Relaxed crystal structures

MgNiO2 (Fd-3m), relaxed in r2SCAN:
{"group": "Fd-3m", "origin": 2, "cell": {"a": 8.371}, "sites": [["Mg", "16c", 0, 0, 0], ["Ni", "16d", 0.5, 0.5, 0.5], ["O", "32e", 0.2491, 0.2491, 0.2491]]}

MgNiO2 (C2/m), relaxed in r2SCAN:
{"group": "C2/m", "cell": {"a": 24.239, "b": 2.967, "c": 5.096, "beta": 93.72}, "sites": [["Ni", "2a", 0, 0, 0], ["Ni", "4i", 0.1003, 0, 0.6978], ["Ni", "4i", 0.3, 0, 0.1008], ["Mg", "2d", 0, 0.5, 0.5], ["Mg", "4i", 0.1998, 0, 0.3986], ["Mg", "4i", 0.4009, 0, 0.8048], ["O", "4i", 0.0499, 0, 0.3482], ["O", "4i", 0.1496, 0, 0.0497], ["O", "4i", 0.2502, 0, 0.7478], ["O", "4i", 0.3501, 0, 0.4538], ["O", "4i", 0.4502, 0, 0.1516]]}

MgCoO2 (C2/m), relaxed in r2SCAN:
{"group": "C2/m", "cell": {"a": 24.428, "b": 2.977, "c": 5.175, "beta": 93.74}, "sites": [["Co", "2a", 0, 0, 0], ["Co", "4i", 0.101, 0, 0.6999], ["Co", "4i", 0.2997, 0, 0.0982], ["Mg", "2d", 0, 0.5, 0.5], ["Mg", "4i", 0.1997, 0, 0.3988], ["Mg", "4i", 0.4011, 0, 0.802], ["O", "4i", 0.0498, 0, 0.3501], ["O", "4i", 0.1494, 0, 0.0568], ["O", "4i", 0.2503, 0, 0.7436], ["O", "4i", 0.3496, 0, 0.4569], ["O", "4i", 0.4497, 0, 0.1497]]}
